Relaxed structures: GaSb/In0.5Ga0.5As0.9375Sb0.0625 on GaSb(110)

Each layer is strained to the substrate's lattice, and an alloy is one quasirandom cell.

Bulk In0.5Ga0.5As0.9375Sb0.0625, strained in its (110) plane (15 As, 8 Ga, 8 In and 1 Sb atoms), relaxed in r2SCAN+rVV10:
32
Lattice="8.6394 0 0 0 12.218 0 0 0 8.1868" pbc="T T T"
As 2.274 4.715 1.02
Sb 6.485 10.499 1.013
In 0.05 0.014 1.068
As 6.368 4.599 1.12
Ga 4.355 6.127 1.06
In 8.606 6.122 1.057
As 2.155 10.599 1.125
In 4.27 12.209 1.061
As 8.54 1.695 3.098
In 2.195 3.11 3.12
Ga 6.443 3.109 3.112
As 4.311 7.63 3.088
Ga 2.194 9.121 3.114
As 4.416 1.571 3.189
As 0.014 7.732 3.18
Ga 6.449 9.022 3.182
As 6.476 4.711 5.024
As 2.264 10.709 5.023
As 2.158 4.828 5.113
Ga 4.333 6.126 5.083
Ga 8.624 6.144 5.077
As 6.373 10.586 5.113
Ga 4.35 12.148 5.079
In 8.604 12.146 5.081
As 4.305 1.453 7.044
As 8.544 7.624 7.049
Ga 6.444 9 7.039
As 0.022 1.577 7.145
In 2.202 3.107 7.107
In 6.444 3.069 7.127
As 4.411 7.522 7.149
In 2.191 9.08 7.13

A superlattice of the two layers (30 As, 48 Ga, 16 In and 34 Sb atoms), relaxed in r2SCAN:
128
Lattice="8.6394 0 0 0 12.218 0 0 0 33.6525" pbc="T T T"
Ga 4.334 0.046 0.995
Ga 8.619 0.055 1.038
Ga 4.338 6.214 1.012
Ga 8.616 6.215 1.001
Sb 6.478 10.688 1.021
Sb 2.162 4.701 1.119
Sb 6.473 4.66 1.122
Sb 2.155 10.762 1.112
Sb 4.322 1.594 3.17
Sb 8.632 1.595 3.206
Ga 2.157 3.134 3.242
Sb 4.319 7.722 3.202
Sb 8.636 7.713 3.197
Ga 6.48 9.245 3.233
Ga 6.476 3.129 3.266
Ga 2.155 9.244 3.266
Ga 0 0.085 5.379
Ga 4.316 0.083 5.353
Sb 2.16 4.648 5.402
Sb 6.476 4.656 5.417
Ga 0.001 6.177 5.357
Ga 4.316 6.181 5.362
Sb 2.157 10.771 5.418
Sb 6.478 10.775 5.384
Sb 4.317 1.604 7.526
Sb 8.638 1.61 7.543
Sb 4.317 7.703 7.536
Sb 8.638 7.707 7.52
Ga 6.476 9.232 7.535
Ga 2.16 3.133 7.562
Ga 6.475 3.134 7.579
Ga 2.16 9.234 7.57
Ga 4.319 0.068 9.68
Ga 8.637 0.068 9.689
Sb 2.159 4.659 9.718
Sb 6.478 4.658 9.744
Ga 4.319 6.191 9.714
Ga 8.638 6.188 9.686
Sb 2.159 10.761 9.733
Sb 6.478 10.761 9.691
Sb 4.322 1.591 11.842
Sb 8.635 7.721 11.841
Sb 8.635 1.583 11.854
Ga 2.157 3.107 11.861
Ga 6.48 3.121 11.907
Sb 4.322 7.729 11.874
Ga 2.156 9.249 11.914
Ga 6.481 9.258 11.865
Ga 0.004 0.094 14.039
Ga 4.315 0.086 14.013
Sb 2.163 4.654 13.997
Ga 0.007 6.17 13.973
Ga 4.312 6.176 14.012
Sb 6.475 10.773 14.039
Sb 6.477 4.655 14.072
Sb 2.164 10.764 14.1
Sb 0.017 7.684 16.119
Ga 6.463 9.134 16.119
Sb 4.302 1.632 16.156
Sb 0.018 1.681 16.162
Ga 2.186 3.215 16.211
Sb 4.306 7.614 16.226
Ga 6.454 3.174 16.288
Ga 2.177 9.221 16.278
As 2.26 4.597 18.256
Sb 6.485 10.497 18.345
As 6.373 4.518 18.371
Ga 4.33 6.02 18.389
In 8.618 6.018 18.39
As 2.159 10.522 18.38
In 0.073 12.17 18.372
In 4.25 12.156 18.403
As 8.546 1.621 20.404
In 2.194 3.024 20.389
Ga 6.445 3.028 20.379
As 4.309 7.54 20.396
Ga 2.194 9.031 20.376
As 4.414 1.504 20.522
As 0.012 7.652 20.485
Ga 6.447 8.941 20.463
As 6.479 4.638 22.293
As 2.266 10.632 22.283
As 2.159 4.753 22.381
Ga 4.335 6.052 22.391
Ga 8.625 6.074 22.387
As 6.374 10.503 22.403
Ga 4.354 12.071 22.394
In 8.604 12.066 22.38
Ga 6.446 8.928 24.336
As 4.307 1.378 24.356
As 0.024 1.499 24.442
In 2.202 3.032 24.383
In 6.449 2.993 24.396
As 4.412 7.454 24.446
As 8.547 7.552 24.359
In 2.191 9.013 24.399
As 2.277 4.641 26.488
Ga 4.36 6.05 26.532
Sb 6.488 10.427 26.502
As 6.373 4.525 26.575
In 8.61 6.047 26.552
As 2.157 10.529 26.581
In 4.272 12.141 26.563
In 0.053 12.167 26.563
As 8.548 1.634 28.597
Ga 6.447 3.044 28.571
In 2.199 3.058 28.602
As 4.312 7.546 28.558
Ga 2.198 9.042 28.561
As 4.418 1.51 28.688
As 0.019 7.65 28.683
Ga 6.452 8.935 28.663
As 2.268 10.641 30.447
As 6.479 4.639 30.482
As 2.161 4.746 30.63
Ga 4.341 6.061 30.566
Ga 8.62 6.076 30.601
As 6.383 10.514 30.578
Ga 4.361 12.066 30.565
In 8.608 12.054 30.557
In 6.464 2.95 32.536
In 2.175 9.024 32.545
As 4.325 1.345 32.554
In 2.181 2.947 32.579
As 4.418 7.545 32.577
As 8.534 7.576 32.585
Ga 6.455 9.025 32.57
As 0 1.428 32.662
